Relaxed structures from a DFT study of a vacancy of Al next to a vacancy of O in Al2O3 (C2/m)

They can include metastable forms and reference structures, such as a clean host or a free molecule. Learned potentials proposed many of the starting structures, and made any amorphous part.

A periodic cell (Al75O113, charge +1, net moment 2 μB), relaxed in HSE06:
188
Lattice="1.3653 11.6324 -5.4461 -10.4372 5.8162 -5.4461 3.1706 7.2702 10.8922" pbc="T T T"
Al -8.415 14.547 -9.29
Al -8.408 17.452 -9.284
O -8.056 11.642 -7.572
O -8.042 14.549 -7.574
O -8.02 17.471 -7.576
Al -5.196 13.077 -7.058
Al -5.206 15.991 -7.051
O -4.24 11.618 -6.798
O -4.261 14.537 -6.759
Al -2.439 14.493 -6.504
Al -8.324 10.18 -6.439
Al -8.329 13.096 -6.439
Al -8.33 16.02 -6.443
O -6.499 10.183 -5.801
O -0.603 11.607 -5.834
O -6.496 13.085 -5.824
O -6.504 15.99 -5.816
O -6.497 18.9 -5.808
O -8.49 8.735 -5.073
O -2.587 10.182 -5.051
O -8.498 11.638 -5.085
O -2.572 13.098 -5.086
O -8.5 14.53 -5.074
O -2.518 16.038 -5.019
Al -0.751 10.172 -4.459
Al -6.652 14.548 -4.451
Al -6.664 20.354 -4.452
Al -6.644 5.806 -4.445
Al -6.651 8.718 -4.441
Al -6.655 11.634 -4.446
Al -0.746 13.047 -4.433
Al -6.657 17.456 -4.449
O -4.805 11.64 -4.151
O -4.802 8.709 -4.107
O 1.085 10.185 -4.129
O 1.085 13.089 -4.146
O -4.798 14.552 -4.14
O -4.801 17.45 -4.131
Al -3.871 7.253 -3.806
Al -3.89 10.181 -3.831
Al -3.881 13.093 -3.836
Al -3.874 15.999 -3.821
O -6.948 4.347 -3.312
O -6.954 7.261 -3.311
O -1.06 8.721 -3.336
O -6.94 10.177 -3.313
O -1.063 11.631 -3.317
O -6.936 13.094 -3.323
O -1.029 14.572 -3.348
O -6.956 15.997 -3.319
O -6.956 18.896 -3.309
O -6.974 21.803 -3.321
O -3.469 4.361 -2.1
O -3.464 7.262 -2.085
O -3.481 10.199 -2.131
O -3.464 13.095 -2.14
O -3.418 16.008 -2.136
O -3.426 18.898 -2.128
Al -0.626 8.769 -1.656
Al -0.659 5.821 -1.605
Al -6.577 7.267 -1.602
Al -6.55 10.183 -1.605
Al -0.659 11.693 -1.606
Al -6.529 13.093 -1.616
Al -0.658 14.672 -1.606
Al -6.536 16.006 -1.613
Al -6.546 18.888 -1.606
Al -6.562 21.801 -1.624
O 0.247 4.358 -1.293
O -5.631 5.813 -1.298
O 0.24 7.288 -1.286
O -5.621 8.715 -1.312
O 0.273 10.224 -1.33
O -5.607 11.633 -1.326
O 0.257 13.161 -1.347
O -5.599 14.551 -1.336
O 0.326 16.074 -1.286
O -5.586 17.45 -1.327
O -5.625 20.352 -1.326
Al -3.815 5.812 -0.959
Al -3.805 8.77 -1.024
Al -3.778 11.66 -0.99
Al 2.092 13.117 -0.984
Al -3.766 14.551 -0.992
Al -3.701 17.444 -0.99
Al -3.794 20.363 -0.999
O -1.953 2.851 -0.446
O -1.947 8.781 -0.427
O -7.841 10.17 -0.375
O -1.952 11.649 -0.36
O -7.821 13.098 -0.377
O -1.969 14.544 -0.373
O -1.928 5.817 -0.246
O -1.93 17.446 -0.22
Al 0.003 17.325 0.001
O -3.885 7.231 0.44
O -3.935 10.168 0.378
O 1.946 11.64 0.363
O -3.944 13.084 0.367
O 1.967 14.544 0.365
O -3.958 15.992 0.368
O -3.978 18.917 0.362
O -3.947 21.815 0.37
Al -2.05 4.172 0.797
Al -2.056 7.462 0.803
Al -2.113 10.247 1.01
Al -8.1 11.62 0.997
Al -2.097 13.13 0.993
Al -2.208 18.887 0.998
Al -2.169 16.016 1.051
O -0.284 18.88 1.069
O -0.324 4.374 1.34
O -6.175 8.719 1.318
O -0.278 10.2 1.311
O -6.202 11.633 1.315
O -0.263 13.15 1.327
O -6.172 14.538 1.321
O -0.339 16.057 1.258
O -6.191 17.446 1.326
O -6.19 20.364 1.321
O -0.342 7.261 1.373
Al 0.656 2.908 1.61
Al 0.648 5.82 1.591
Al -5.248 7.276 1.632
Al 0.645 8.74 1.611
Al -5.263 10.188 1.605
Al 0.649 11.68 1.605
Al -5.248 13.075 1.607
Al 0.656 14.664 1.6
Al -5.246 15.995 1.607
Al -5.264 18.902 1.609
O -2.383 8.692 2.118
O -2.414 11.658 2.138
O -2.408 20.343 2.129
O -2.453 14.551 2.152
O -2.511 17.48 2.191
O 1.135 5.843 3.245
O 1.083 2.914 3.297
O 1.035 8.706 3.307
O -4.838 10.178 3.307
O 1.036 11.621 3.314
O -4.839 13.078 3.317
O 1.032 14.544 3.321
O -4.871 15.997 3.323
O 1.027 20.306 3.29
O 1.106 17.43 3.386
Al -2.021 11.613 3.847
Al -2.024 14.532 3.846
Al -2.07 8.665 3.852
Al -2.034 17.443 3.854
O -1.116 10.132 4.119
O -6.994 11.62 4.125
O -1.099 13.076 4.146
O -6.985 14.518 4.12
O -1.087 15.998 4.13
O -1.093 7.245 4.345
Al 0.803 4.38 4.397
Al 0.844 7.252 4.438
Al 0.738 10.164 4.447
Al 0.742 13.073 4.433
Al -5.144 14.529 4.45
Al -5.15 11.627 4.452
Al 0.724 15.938 4.495
Al 0.73 18.915 4.497
O -3.359 8.737 5.077
O 2.59 10.185 5.058
O -3.314 11.626 5.091
O 2.578 13.085 5.078
O -3.32 14.546 5.088
O 2.564 16.008 5.057
O 0.565 5.811 5.653
O 0.635 8.727 5.796
O 0.589 11.623 5.811
O -5.304 13.086 5.817
O 0.589 14.532 5.831
Al 2.441 8.716 6.42
Al -3.462 10.166 6.434
Al 2.416 11.624 6.42
Al 2.419 14.525 6.438
O -1.608 10.13 6.781
O -1.629 13.067 6.797
Al -0.655 8.648 7.014
Al -0.697 11.603 7.065
O 2.096 7.27 7.565
O 2.109 10.172 7.553
O 2.099 13.08 7.589
Al 2.554 10.153 9.228
Al 2.516 7.254 9.262

A periodic cell (Al75O113, net moment 1 μB), relaxed in HSE06:
188
Lattice="1.3653 11.6324 -5.4461 -10.4372 5.8162 -5.4461 3.1706 7.2702 10.8922" pbc="T T T"
Al -8.409 17.454 -9.283
O -8.06 11.643 -7.568
O -8.044 14.555 -7.575
O -8.021 17.474 -7.575
Al -5.2 13.078 -7.06
Al -5.203 15.99 -7.057
O -4.256 11.62 -6.772
O -4.26 14.537 -6.756
Al -2.434 14.487 -6.512
Al -8.324 10.18 -6.439
Al -8.328 13.099 -6.44
Al -8.329 16.023 -6.442
O -6.499 10.178 -5.801
O -0.605 11.609 -5.826
O -6.498 13.089 -5.823
O -6.5 15.994 -5.82
O -6.494 18.897 -5.81
O -8.492 8.732 -5.068
O -2.587 10.179 -5.051
O -8.496 11.637 -5.086
O -2.572 13.1 -5.08
O -8.494 14.54 -5.08
O -2.515 16.047 -5.012
Al -6.639 5.797 -4.45
Al -0.752 10.174 -4.461
Al -6.65 14.55 -4.453
Al -6.652 17.46 -4.451
Al -6.665 20.36 -4.453
Al -6.648 8.714 -4.446
Al -6.656 11.632 -4.446
Al -0.749 13.05 -4.428
O -4.798 8.701 -4.11
O 1.088 10.184 -4.128
O -4.808 11.638 -4.144
O 1.084 13.092 -4.142
O -4.796 14.555 -4.142
O -4.796 17.454 -4.135
Al -3.869 7.242 -3.81
Al -3.893 10.177 -3.834
Al -3.885 13.093 -3.835
Al -3.873 16.002 -3.818
O -6.949 4.346 -3.316
O -6.948 7.256 -3.314
O -1.058 8.722 -3.339
O -6.93 10.169 -3.318
O -1.062 11.632 -3.313
O -6.932 13.096 -3.329
O -1.026 14.576 -3.34
O -6.945 16.003 -3.322
O -6.947 18.898 -3.308
O -6.97 21.805 -3.321
O -3.468 4.36 -2.098
O -3.465 7.26 -2.088
O -3.486 10.199 -2.133
O -3.471 13.094 -2.139
O -3.422 16.01 -2.135
O -3.425 18.897 -2.133
Al -0.624 8.772 -1.658
Al -0.656 5.824 -1.605
Al -6.575 7.267 -1.604
Al -6.561 10.184 -1.606
Al -0.662 11.7 -1.601
Al -6.551 13.094 -1.615
Al -0.651 14.69 -1.592
Al -6.54 16.006 -1.611
Al -6.536 18.891 -1.605
Al -6.557 21.799 -1.626
O 0.245 4.359 -1.29
O -5.628 5.812 -1.301
O 0.244 7.292 -1.299
O -5.623 8.716 -1.316
O 0.272 10.229 -1.331
O -5.619 11.635 -1.329
O 0.256 13.165 -1.345
O -5.607 14.548 -1.339
O 0.328 16.083 -1.265
O -5.584 17.449 -1.324
O -5.615 20.354 -1.326
Al -3.81 5.812 -0.958
Al -3.805 8.77 -1.024
Al -3.788 11.661 -0.989
Al 2.091 13.123 -0.98
Al -3.771 14.554 -0.99
Al -3.689 17.452 -0.979
Al -3.766 20.357 -0.996
O -1.951 2.855 -0.44
O -1.948 8.781 -0.436
O -7.843 10.161 -0.37
O -1.958 11.649 -0.361
O -7.839 13.106 -0.38
O -1.975 14.538 -0.377
O -1.926 5.821 -0.247
O -1.944 17.451 -0.217
Al -0.002 17.45 -0.002
O -3.882 7.237 0.435
O -3.941 10.172 0.373
O 1.948 11.643 0.365
O -3.952 13.082 0.368
O 1.969 14.537 0.371
O -3.962 15.982 0.364
O -3.962 18.924 0.363
O -3.943 21.819 0.362
Al -2.049 4.176 0.804
Al -2.045 7.472 0.811
Al -2.116 10.246 1.017
Al -8.117 11.631 0.986
Al -2.1 13.133 0.991
Al -2.158 16.027 1.048
Al -2.159 18.878 1.042
O -0.34 16.072 1.242
O -0.343 18.826 1.236
O -0.323 4.38 1.34
O -0.317 7.273 1.336
O -6.172 8.72 1.314
O -0.275 10.209 1.304
O -6.209 11.635 1.311
O -0.265 13.155 1.325
O -6.183 14.543 1.32
O -6.184 17.452 1.327
O -6.182 20.363 1.321
Al 0.654 2.913 1.617
Al 0.651 5.826 1.598
Al -5.243 7.279 1.63
Al 0.652 8.751 1.609
Al -5.269 10.192 1.603
Al 0.65 11.688 1.607
Al -5.261 13.079 1.604
Al 0.644 14.683 1.589
Al -5.245 15.995 1.607
Al -5.243 18.903 1.606
Al -5.234 21.816 1.599
O -2.381 8.706 2.107
O -2.415 11.661 2.137
O -2.453 14.549 2.148
O -2.453 20.36 2.142
O -2.572 17.453 2.206
O 1.193 5.817 3.23
O 1.082 2.914 3.301
O 1.079 8.725 3.293
O -4.844 10.182 3.303
O 1.039 11.622 3.315
O -4.848 13.079 3.314
O 1.025 14.544 3.315
O -4.887 15.991 3.328
O 1.034 20.311 3.295
O 1.138 17.429 3.405
Al -2.017 11.59 3.845
Al -2.023 14.525 3.841
Al -2.035 17.44 3.847
Al -2.008 8.59 3.851
O -1.106 10.117 4.11
O -6.997 11.623 4.128
O -1.101 13.066 4.144
O -6.993 14.515 4.127
O -1.089 15.993 4.131
O -1.037 7.189 4.179
Al 0.787 4.393 4.401
Al 0.788 7.246 4.393
Al -5.15 11.624 4.449
Al 0.741 13.07 4.43
Al 0.733 10.152 4.452
Al -5.151 14.526 4.451
Al 0.721 15.935 4.489
Al 0.723 18.92 4.483
O -3.333 8.738 5.067
O 2.588 10.19 5.062
O -3.313 11.628 5.087
O 2.582 13.088 5.076
O -3.321 14.543 5.085
O 2.568 16.003 5.057
O 0.575 5.819 5.651
O 0.609 8.727 5.802
O 0.59 11.626 5.812
O -5.305 13.086 5.817
O 0.591 14.53 5.829
Al 2.415 8.712 6.414
Al -3.454 10.15 6.426
Al 2.42 11.624 6.419
Al 2.426 14.525 6.435
O -1.616 10.114 6.79
O -1.624 13.053 6.796
Al -0.714 8.573 7.013
Al -0.696 11.578 7.064
O 2.095 7.272 7.567
O 2.113 10.177 7.554
O 2.102 13.083 7.588
Al 2.553 10.153 9.228
Al 2.507 7.253 9.262

A periodic cell (Al75O113, charge -1), relaxed in HSE06:
188
Lattice="1.3653 11.6324 -5.4461 -10.4372 5.8162 -5.4461 3.1706 7.2702 10.8922" pbc="T T T"
Al -8.404 17.458 -9.278
O -8.06 11.648 -7.577
O -8.05 14.553 -7.568
O -8.027 17.476 -7.566
Al -5.207 12.948 -7.062
Al -5.191 15.938 -7.056
O -4.266 14.468 -6.773
Al -2.436 14.447 -6.52
Al -8.228 10.173 -6.446
Al -8.324 13.084 -6.428
Al -8.324 16.017 -6.437
O -0.567 11.622 -5.784
O -6.502 13.089 -5.827
O -6.497 15.992 -5.822
O -6.497 18.903 -5.814
O -6.602 10.175 -5.668
O -8.534 8.67 -5.064
O -8.539 11.696 -5.08
O -2.549 13.106 -5.076
O -8.499 14.556 -5.075
O -2.54 10.177 -5.001
O -2.513 16.056 -5.006
Al -6.635 5.813 -4.455
Al -6.658 8.767 -4.477
Al -6.666 11.571 -4.475
Al -6.647 14.521 -4.464
Al -6.652 17.451 -4.457
Al -0.743 10.172 -4.431
Al -0.741 13.044 -4.426
Al -6.667 20.36 -4.447
O -4.809 11.647 -4.154
O -4.8 8.683 -4.12
O 1.098 10.183 -4.11
O 1.08 13.091 -4.118
O -4.793 14.552 -4.148
O -4.799 17.454 -4.14
Al -3.916 10.172 -3.888
Al -3.878 13.085 -3.853
Al -3.87 7.236 -3.825
Al -3.877 15.999 -3.83
O -6.94 4.338 -3.317
O -6.944 7.256 -3.319
O -1.041 8.714 -3.316
O -1.051 11.638 -3.29
O -6.935 13.081 -3.335
O -1.026 14.581 -3.336
O -6.947 15.992 -3.33
O -6.943 18.892 -3.315
O -6.971 21.806 -3.317
O -6.968 10.162 -3.246
O -3.51 10.198 -2.158
O -3.483 4.339 -2.095
O -3.474 7.248 -2.094
O -3.469 13.099 -2.146
O -3.437 16.004 -2.144
O -3.438 18.903 -2.145
Al -0.626 5.812 -1.595
Al -6.573 7.248 -1.616
Al -0.615 8.769 -1.643
Al -6.547 10.173 -1.572
Al -0.656 11.696 -1.589
Al -6.556 13.081 -1.629
Al -0.656 14.679 -1.599
Al -6.551 15.999 -1.62
Al -6.553 18.889 -1.607
Al -6.571 21.799 -1.617
O 0.273 4.352 -1.284
O -5.633 5.784 -1.3
O 0.245 7.294 -1.285
O -5.62 8.696 -1.291
O 0.274 10.229 -1.312
O -5.615 11.636 -1.308
O 0.251 13.166 -1.324
O -5.617 14.541 -1.346
O -5.597 17.445 -1.341
O -5.623 20.35 -1.335
O 0.315 16.067 -1.225
Al -3.803 8.77 -1.051
Al -3.812 5.799 -0.964
Al -3.786 11.658 -1.007
Al 2.09 13.124 -0.976
Al -3.787 14.547 -1.004
Al -3.709 17.453 -1.01
Al -3.783 20.362 -1.006
O -1.938 2.864 -0.436
O -1.955 8.788 -0.438
O -7.85 10.169 -0.355
O -1.961 11.657 -0.359
O -7.846 13.103 -0.387
O -1.975 14.565 -0.372
O -1.922 5.822 -0.252
O -1.932 17.452 -0.289
Al -0.019 17.459 -0.063
O -3.984 15.997 0.345
O -3.981 18.906 0.344
O -3.881 7.231 0.437
O -3.94 10.179 0.371
O 1.945 11.652 0.372
O -3.951 13.093 0.363
O 1.961 14.551 0.382
O -3.944 21.809 0.359
Al -2.05 4.178 0.799
Al -2.056 7.478 0.806
Al -2.123 10.261 1.019
Al -8.123 11.629 0.994
Al -2.111 13.149 1.008
Al -2.217 16.023 1.001
Al -2.213 18.887 0.998
O -6.175 8.726 1.316
O -0.282 10.226 1.311
O -6.208 11.635 1.314
O -0.267 13.189 1.333
O -6.184 14.536 1.304
O -0.35 16.142 1.333
O -6.184 17.448 1.314
O -0.348 18.756 1.326
O -6.173 20.358 1.323
O -0.335 4.389 1.361
O -0.341 7.292 1.356
Al 0.648 2.916 1.62
Al 0.637 5.842 1.596
Al -5.249 7.281 1.616
Al 0.647 8.764 1.608
Al -5.265 10.195 1.604
Al 0.643 11.709 1.613
Al -5.26 13.079 1.606
Al 0.663 14.7 1.623
Al -5.258 15.99 1.608
Al -5.25 18.898 1.611
Al -5.231 21.811 1.608
O -2.393 8.722 2.107
O -2.416 11.679 2.14
O -2.472 14.571 2.133
O -2.418 17.455 2.137
O -2.469 20.343 2.127
Al -0.777 17.437 2.888
O 1.147 5.832 3.242
O 1.055 2.921 3.315
O 1.056 8.74 3.298
O -4.84 10.18 3.304
O 1.024 11.641 3.321
O -4.854 13.074 3.315
O 1.125 14.537 3.314
O -4.89 15.976 3.314
O 1.136 20.312 3.288
O 0.993 17.43 3.401
Al -2.016 8.633 3.845
Al -2.033 14.657 3.84
Al -2.013 11.655 3.851
O -0.974 16.007 4.034
O -0.967 18.878 4.025
O -1.12 10.156 4.112
O -7 11.617 4.126
O -1.111 13.141 4.128
O -6.995 14.503 4.119
O -1.054 7.232 4.22
Al 0.79 4.398 4.406
Al 0.788 7.26 4.401
Al 0.731 13.105 4.436
Al 0.722 10.172 4.457
Al -5.152 11.629 4.454
Al -5.152 14.534 4.463
Al 0.793 15.977 4.487
Al 0.797 18.876 4.481
O -3.334 8.716 5.073
O 2.578 10.185 5.056
O -3.311 11.625 5.09
O 2.585 13.071 5.088
O -3.326 14.54 5.081
O 2.604 15.979 5.104
O 0.555 5.826 5.654
O 0.601 8.719 5.807
O 0.581 11.618 5.818
O -5.307 13.067 5.82
O 0.61 14.52 5.835
Al 2.415 8.712 6.416
Al -3.459 10.146 6.441
Al 2.418 11.628 6.422
Al 2.433 14.527 6.445
O -1.614 10.078 6.793
O -1.62 13.038 6.793
Al -0.694 8.555 7.042
Al -0.705 11.559 7.068
O 2.099 7.268 7.563
O 2.13 10.178 7.553
O 2.115 13.077 7.6
Al 2.571 10.155 9.235
Al 2.497 7.248 9.266

A periodic cell (Al75O113, charge +1, net moment 2 μB), relaxed in DD-r2SCAN (33.2% exact exchange):
188
Lattice="1.3586 11.5454 -5.41 -10.3475 5.7727 -5.41 3.1359 7.2159 10.82" pbc="T T T"
Al -8.335 14.436 -9.226
Al -8.329 17.32 -9.221
O -7.98 11.554 -7.521
O -7.965 14.439 -7.523
O -7.944 17.338 -7.525
Al -5.152 12.978 -7.01
Al -5.162 15.871 -7.003
O -4.2 11.531 -6.756
O -4.22 14.428 -6.715
Al -2.412 14.385 -6.456
Al -8.25 10.102 -6.394
Al -8.256 12.997 -6.394
Al -8.256 15.898 -6.398
O -6.439 10.106 -5.761
O -0.594 11.519 -5.794
O -6.438 12.985 -5.782
O -6.446 15.869 -5.773
O -6.439 18.757 -5.766
O -8.426 11.549 -5.05
O -2.549 12.998 -5.053
O -8.417 8.668 -5.04
O -2.564 10.104 -5.025
O -8.428 14.42 -5.041
O -2.496 15.915 -4.987
Al -6.587 5.761 -4.415
Al -6.593 8.652 -4.411
Al -0.743 10.094 -4.43
Al -6.598 11.545 -4.416
Al -0.738 12.948 -4.405
Al -6.597 14.436 -4.421
Al -6.601 17.324 -4.419
Al -6.608 20.2 -4.421
O -4.759 8.642 -4.078
O 1.078 10.107 -4.099
O -4.764 11.55 -4.12
O 1.079 12.989 -4.116
O -4.759 14.44 -4.11
O -4.761 17.318 -4.101
Al -3.833 7.196 -3.779
Al -3.851 10.103 -3.806
Al -3.843 12.993 -3.809
Al -3.839 15.876 -3.796
O -6.894 4.313 -3.288
O -6.899 7.205 -3.288
O -1.055 8.655 -3.313
O -6.885 10.098 -3.29
O -1.057 11.542 -3.295
O -6.882 12.994 -3.298
O -1.023 14.46 -3.325
O -6.902 15.875 -3.295
O -6.902 18.753 -3.286
O -6.919 21.638 -3.295
O -3.434 4.328 -2.085
O -3.429 7.206 -2.07
O -3.445 10.12 -2.117
O -3.43 12.995 -2.125
O -3.386 15.886 -2.123
O -3.393 18.756 -2.115
Al -0.658 5.777 -1.593
Al -6.525 7.212 -1.59
Al -0.625 8.702 -1.643
Al -6.498 10.105 -1.593
Al -0.656 11.605 -1.595
Al -6.478 12.992 -1.604
Al -0.657 14.561 -1.595
Al -6.484 15.884 -1.601
Al -6.495 18.745 -1.594
Al -6.509 21.635 -1.61
O 0.246 4.325 -1.284
O -5.583 5.768 -1.29
O 0.238 7.233 -1.278
O -5.573 8.648 -1.304
O 0.271 10.146 -1.322
O -5.559 11.544 -1.318
O 0.256 13.061 -1.339
O -5.552 14.44 -1.327
O 0.325 15.952 -1.278
O -5.538 17.317 -1.32
O -5.577 20.198 -1.318
Al -3.781 5.767 -0.951
Al -3.771 8.703 -1.014
Al -3.745 11.571 -0.982
Al 2.077 13.016 -0.976
Al -3.734 14.44 -0.984
Al -3.669 17.312 -0.984
Al -3.762 20.209 -0.991
O -1.935 2.829 -0.437
O -1.93 8.713 -0.418
O -7.776 10.092 -0.368
O -1.935 11.56 -0.355
O -7.756 12.998 -0.369
O -1.952 14.434 -0.367
O -1.912 5.772 -0.24
O -1.914 17.313 -0.219
Al 0.003 17.191 0.003
O -3.856 7.176 0.436
O -3.905 10.091 0.374
O 1.928 11.552 0.359
O -3.914 12.984 0.363
O 1.949 14.435 0.361
O -3.927 15.871 0.363
O -3.947 18.774 0.358
O -3.917 21.651 0.367
Al -2.034 4.141 0.798
Al -2.041 7.403 0.804
Al -2.097 10.168 1.003
Al -8.038 11.532 0.994
Al -2.082 13.029 0.987
Al -2.154 15.893 1.043
Al -2.193 18.745 0.989
O -0.278 18.739 1.058
O -0.321 4.339 1.334
O -6.127 8.653 1.312
O -0.277 10.122 1.306
O -6.154 11.545 1.311
O -0.263 13.051 1.322
O -6.123 14.429 1.316
O -0.339 15.934 1.251
O -6.142 17.314 1.32
O -6.142 20.211 1.315
O -0.339 7.205 1.368
Al 0.653 2.883 1.601
Al 0.644 5.775 1.586
Al -5.206 7.22 1.621
Al 0.642 8.674 1.603
Al -5.22 10.111 1.596
Al 0.646 11.592 1.596
Al -5.203 12.976 1.598
Al 0.653 14.554 1.592
Al -5.2 15.874 1.598
Al -5.22 18.76 1.599
O -2.37 8.626 2.106
O -2.4 11.569 2.125
O -2.44 14.44 2.139
O -2.393 20.189 2.117
O -2.495 17.348 2.174
O 1.126 5.798 3.229
O 1.076 2.89 3.276
O 1.026 8.639 3.288
O -4.797 10.101 3.286
O 1.029 11.532 3.293
O -4.798 12.979 3.296
O 1.026 14.433 3.301
O -4.828 15.877 3.302
O 1.021 20.156 3.27
O 1.093 17.3 3.352
Al -2.061 8.6 3.829
Al -2.01 11.524 3.822
Al -2.013 14.422 3.821
Al -2.023 17.311 3.827
O -1.11 10.054 4.092
O -6.939 11.532 4.098
O -1.092 12.976 4.118
O -6.93 14.409 4.094
O -1.08 15.877 4.1
O -1.092 7.192 4.327
Al 0.794 4.344 4.371
Al 0.833 7.196 4.414
Al 0.73 10.086 4.42
Al -5.11 11.539 4.424
Al 0.734 12.973 4.406
Al -5.104 14.419 4.422
Al 0.715 15.816 4.466
Al 0.721 18.776 4.467
O -3.337 8.67 5.048
O 2.566 10.108 5.028
O 2.554 12.986 5.048
O 2.539 15.887 5.026
O -3.29 11.537 5.061
O -3.296 14.436 5.058
O 0.554 5.765 5.62
O 0.626 8.661 5.758
O 0.578 11.534 5.772
O -5.266 12.986 5.778
O 0.578 14.421 5.791
Al 2.416 8.65 6.38
Al -3.44 10.089 6.393
Al 2.39 11.536 6.379
Al 2.392 14.416 6.395
O -1.6 10.052 6.739
O -1.622 12.967 6.755
Al -0.649 8.583 6.97
Al -0.693 11.514 7.02
O 2.069 7.216 7.518
O 2.081 10.095 7.505
O 2.071 12.982 7.54
Al 2.487 7.199 9.204
Al 2.521 10.076 9.17

A periodic cell (Al75O113, net moment 1 μB), relaxed in DD-r2SCAN (33.2% exact exchange):
188
Lattice="1.3586 11.5454 -5.41 -10.3475 5.7727 -5.41 3.1359 7.2159 10.82" pbc="T T T"
Al -8.33 17.321 -9.219
O -7.985 11.555 -7.516
O -7.968 14.444 -7.523
O -7.946 17.342 -7.524
Al -5.156 12.979 -7.011
Al -5.159 15.869 -7.008
O -4.215 11.532 -6.728
O -4.219 14.428 -6.711
Al -2.408 14.379 -6.463
Al -8.251 10.102 -6.393
Al -8.256 12.999 -6.395
Al -8.256 15.902 -6.397
O -6.44 10.1 -5.76
O -0.595 11.521 -5.784
O -6.44 12.989 -5.78
O -6.442 15.873 -5.777
O -6.436 18.754 -5.768
O -8.424 11.548 -5.051
O -8.419 8.665 -5.035
O -2.563 10.101 -5.024
O -2.55 13 -5.046
O -8.423 14.43 -5.046
O -2.493 15.923 -4.98
Al -6.582 5.752 -4.419
Al -6.591 8.647 -4.415
Al -0.743 10.096 -4.431
Al -6.6 11.543 -4.416
Al -0.741 12.951 -4.4
Al -6.595 14.439 -4.422
Al -6.597 17.328 -4.42
Al -6.609 20.206 -4.422
O -4.756 8.633 -4.08
O 1.081 10.106 -4.097
O -4.766 11.548 -4.114
O 1.078 12.992 -4.11
O -4.757 14.443 -4.111
O -4.756 17.322 -4.105
Al -3.832 7.185 -3.782
Al -3.854 10.098 -3.809
Al -3.848 12.992 -3.807
Al -3.838 15.879 -3.792
O -6.895 4.311 -3.292
O -6.893 7.2 -3.29
O -1.053 8.655 -3.315
O -6.876 10.09 -3.294
O -1.056 11.542 -3.29
O -6.878 12.996 -3.304
O -1.02 14.464 -3.316
O -6.892 15.881 -3.297
O -6.893 18.755 -3.284
O -6.915 21.64 -3.295
O -3.433 4.327 -2.082
O -3.43 7.204 -2.073
O -3.451 10.12 -2.119
O -3.437 12.994 -2.124
O -3.39 15.887 -2.121
O -3.392 18.754 -2.119
Al -0.654 5.779 -1.592
Al -6.524 7.211 -1.592
Al -0.623 8.706 -1.644
Al -6.511 10.106 -1.593
Al -0.659 11.611 -1.59
Al -6.501 12.993 -1.602
Al -0.65 14.58 -1.581
Al -6.489 15.884 -1.599
Al -6.485 18.747 -1.592
Al -6.504 21.634 -1.612
O 0.244 4.325 -1.281
O -5.58 5.767 -1.292
O 0.242 7.237 -1.29
O -5.575 8.649 -1.307
O 0.27 10.152 -1.323
O -5.572 11.546 -1.32
O 0.254 13.065 -1.336
O -5.561 14.436 -1.331
O 0.326 15.96 -1.256
O -5.537 17.316 -1.316
O -5.567 20.199 -1.316
Al -3.772 8.703 -1.014
Al -3.755 11.572 -0.981
Al 2.075 13.023 -0.971
Al -3.74 14.443 -0.981
Al -3.657 17.32 -0.972
Al -3.734 20.203 -0.987
Al -3.777 5.768 -0.95
O -1.934 2.833 -0.43
O -1.932 8.714 -0.426
O -7.778 10.084 -0.362
O -1.941 11.561 -0.355
O -7.775 13.005 -0.372
O -1.958 14.428 -0.37
O -1.91 5.776 -0.241
O -1.928 17.319 -0.216
Al -0.003 17.318 0.001
O -3.853 7.181 0.431
O -3.911 10.095 0.37
O 1.93 11.555 0.362
O -3.923 12.982 0.365
O 1.951 14.428 0.368
O -3.932 15.861 0.36
O -3.931 18.781 0.36
O -3.912 21.654 0.36
Al -2.034 4.145 0.805
Al -2.031 7.412 0.812
Al -2.101 10.168 1.011
Al -8.055 11.543 0.984
Al -2.086 13.033 0.986
Al -2.143 15.904 1.04
Al -2.144 18.736 1.035
O -0.34 15.949 1.237
O -0.342 18.685 1.232
O -0.321 4.344 1.336
O -0.315 7.218 1.331
O -6.125 8.653 1.308
O -0.275 10.131 1.299
O -6.161 11.547 1.307
O -0.265 13.056 1.32
O -6.135 14.433 1.315
O -6.135 17.32 1.322
O -6.133 20.209 1.316
Al 0.651 2.889 1.608
Al 0.646 5.781 1.593
Al -5.201 7.223 1.619
Al 0.649 8.685 1.602
Al -5.225 10.115 1.594
Al 0.646 11.6 1.599
Al -5.217 12.981 1.595
Al 0.641 14.574 1.582
Al -5.2 15.874 1.598
Al -5.199 18.761 1.598
Al -5.19 21.651 1.591
O -2.369 8.641 2.095
O -2.402 11.572 2.125
O -2.441 14.439 2.136
O -2.441 20.206 2.13
O -2.557 17.321 2.19
O 1.184 5.772 3.215
O 1.075 2.89 3.282
O 1.072 8.658 3.274
O -4.803 10.104 3.282
O 1.032 11.533 3.294
O -4.808 12.98 3.294
O 1.019 14.433 3.295
O -4.846 15.87 3.307
O 1.028 20.16 3.277
O 1.126 17.298 3.373
Al -2 8.523 3.826
Al -2.007 11.501 3.821
Al -2.013 14.414 3.816
Al -2.024 17.308 3.82
O -1.101 10.038 4.082
O -6.942 11.534 4.102
O -1.095 12.966 4.116
O -6.938 14.407 4.101
O -1.083 15.872 4.102
O -1.033 7.134 4.152
Al 0.778 4.357 4.377
Al 0.779 7.191 4.369
Al 0.724 10.074 4.425
Al -5.11 11.535 4.422
Al 0.732 12.969 4.404
Al -5.111 14.416 4.424
Al 0.712 15.812 4.462
Al 0.713 18.78 4.455
O -3.31 8.67 5.039
O 2.564 10.112 5.034
O 2.558 12.988 5.046
O 2.543 15.882 5.027
O -3.289 11.539 5.057
O -3.296 14.432 5.055
O 0.563 5.774 5.619
O 0.598 8.659 5.764
O 0.579 11.537 5.773
O -5.268 12.986 5.778
O 0.58 14.418 5.789
Al 2.389 8.645 6.374
Al -3.433 10.073 6.386
Al 2.394 11.535 6.379
Al 2.4 14.416 6.393
O -1.609 10.035 6.749
O -1.617 12.953 6.755
Al -0.71 8.505 6.971
Al -0.693 11.489 7.02
O 2.068 7.218 7.522
O 2.085 10.1 7.507
O 2.074 12.984 7.54
Al 2.477 7.198 9.205
Al 2.519 10.075 9.171
